Relaxed structures: KFeAs

In KFeAs, one Fe atom in 8 was replaced by Al, Co or Cu. All runs used one cell of 24 atoms, in which the atoms and the lattice relaxed.

KFeAs (P4/nmm), spin-polarized, relaxed in PBEsol (VASP):
{"group": "P4/nmm", "origin": 2, "cell": {"a": 3.844, "c": 10.491}, "sites": [["As", "2c", 0.25, 0.25, 0.8797], ["Fe", "2a", 0.25, 0.75, 0], ["K", "2c", 0.25, 0.25, 0.2897]]}

Co substituting for Fe in KFeAs (P4/nmm), 1 in 8, spin-polarized, relaxed in PBEsol (VASP):
{"group": "I-4m2", "cell": {"a": 7.71, "c": 20.913}, "sites": [["As", "8i", 0, 0.2501, 0.5596], ["As", "8i", 0, 0.2511, 0.0596], ["Co", "2a", 0, 0, 0], ["Fe", "2b", 0, 0, 0.5], ["Fe", "4f", 0, 0.5, 0.0002], ["Fe", "8g", 0.2493, 0.2493, 0], ["K", "8i", 0, 0.2494, 0.3552], ["K", "8i", 0, 0.2498, 0.8556]]}

Cu substituting for Fe in KFeAs (P4/nmm), 1 in 8, spin-polarized, relaxed in PBEsol (VASP):
{"group": "I-4m2", "cell": {"a": 7.687, "c": 21.157}, "sites": [["As", "8i", 0, 0.2504, 0.5596], ["As", "8i", 0, 0.2612, 0.0618], ["Cu", "2a", 0, 0, 0], ["Fe", "2b", 0, 0, 0.5], ["Fe", "4f", 0, 0.5, 0.0003], ["Fe", "8g", 0.2478, 0.2478, 0], ["K", "8i", 0, 0.2449, 0.3533], ["K", "8i", 0, 0.2495, 0.8557]]}
